Relaxed crystal structures

CeCoC2 (Cc), relaxed in r2SCAN:
{"group": "Cc", "cell": {"a": 5.321, "b": 5.326, "c": 7.349, "beta": 101.09}, "sites": [["Ce", "4a", 0, 0.0671, 0], ["Co", "4a", 0.0553, 0.4302, 0.6946], ["C", "4a", 0.3271, 0.1817, 0.7733], ["C", "4a", 0.4811, 0.0758, 0.9267]]}

ScCoC2 (Cc), relaxed in r2SCAN:
{"group": "Cc", "cell": {"a": 4.906, "b": 4.915, "c": 7.208, "beta": 99.18}, "sites": [["Sc", "4a", 0, 0.0647, 0], ["Co", "4a", 0.0577, 0.4345, 0.6942], ["C", "4a", 0.3247, 0.1884, 0.7799], ["C", "4a", 0.4833, 0.0732, 0.9348]]}

YCoC2 (Cc), relaxed in PBE:
{"group": "Cc", "cell": {"a": 5.187, "b": 5.193, "c": 7.315, "beta": 100.66}, "sites": [["Y", "4a", 0, 0.0684, 0], ["Co", "4a", 0.0565, 0.4315, 0.6935], ["C", "4a", 0.3258, 0.1838, 0.7743], ["C", "4a", 0.4822, 0.0744, 0.9287]]}

Sc3CoC4H (Immm), relaxed in PBE:
{"group": "Immm", "cell": {"a": 3.448, "b": 4.383, "c": 11.923}, "sites": [["Sc", "2b", 0.5, 0, 0], ["Sc", "4i", 0, 0, 0.3126], ["Co", "2d", 0, 0.5, 0], ["C", "8l", 0, 0.1646, 0.125], ["H", "2c", 0.5, 0.5, 0]]}

Sc3CoC4H (Immm), relaxed in r2SCAN:
{"group": "Immm", "cell": {"a": 3.439, "b": 4.369, "c": 11.884}, "sites": [["Sc", "2b", 0.5, 0, 0], ["Sc", "4i", 0, 0, 0.3126], ["Co", "2d", 0, 0.5, 0], ["C", "8l", 0, 0.165, 0.1253], ["H", "2c", 0.5, 0.5, 0]]}

YCoC2H (Amm2), relaxed in PBE:
{"group": "Amm2", "cell": {"a": 3.566, "b": 4.515, "c": 6.152}, "sites": [["Y", "2a", 0, 0, 0], ["Co", "2b", 0.5, 0, 0.6227], ["C", "4e", 0.5, 0.1499, 0.3097], ["H", "2a", 0, 0, 0.6188]]}

YCoC2H (Amm2), relaxed in r2SCAN:
{"group": "Amm2", "cell": {"a": 3.559, "b": 4.491, "c": 6.167}, "sites": [["Y", "2a", 0, 0, 0], ["Co", "2b", 0.5, 0, 0.623], ["C", "4e", 0.5, 0.1496, 0.3113], ["H", "2a", 0, 0, 0.62]]}

CaCoC2H (Amm2), relaxed in r2SCAN:
{"group": "Amm2", "cell": {"a": 3.566, "b": 4.572, "c": 6.172}, "sites": [["Ca", "2a", 0, 0, 0], ["Co", "2b", 0.5, 0, 0.6242], ["C", "4e", 0.5, 0.1435, 0.3019], ["H", "2a", 0, 0, 0.624]]}

ScCoC2H (Amm2), relaxed in PBE:
{"group": "Amm2", "cell": {"a": 3.352, "b": 4.458, "c": 5.94}, "sites": [["Sc", "2a", 0, 0, 0], ["Co", "2b", 0.5, 0, 0.6212], ["C", "4e", 0.5, 0.1516, 0.3047], ["H", "2a", 0, 0, 0.6137]]}

LaCoC2H (Amm2), relaxed in r2SCAN:
{"group": "Amm2", "cell": {"a": 3.81, "b": 4.579, "c": 6.377}, "sites": [["La", "2a", 0, 0, 0], ["Co", "2b", 0.5, 0, 0.6238], ["C", "4e", 0.5, 0.1464, 0.3155], ["H", "2a", 0, 0, 0.6234]]}
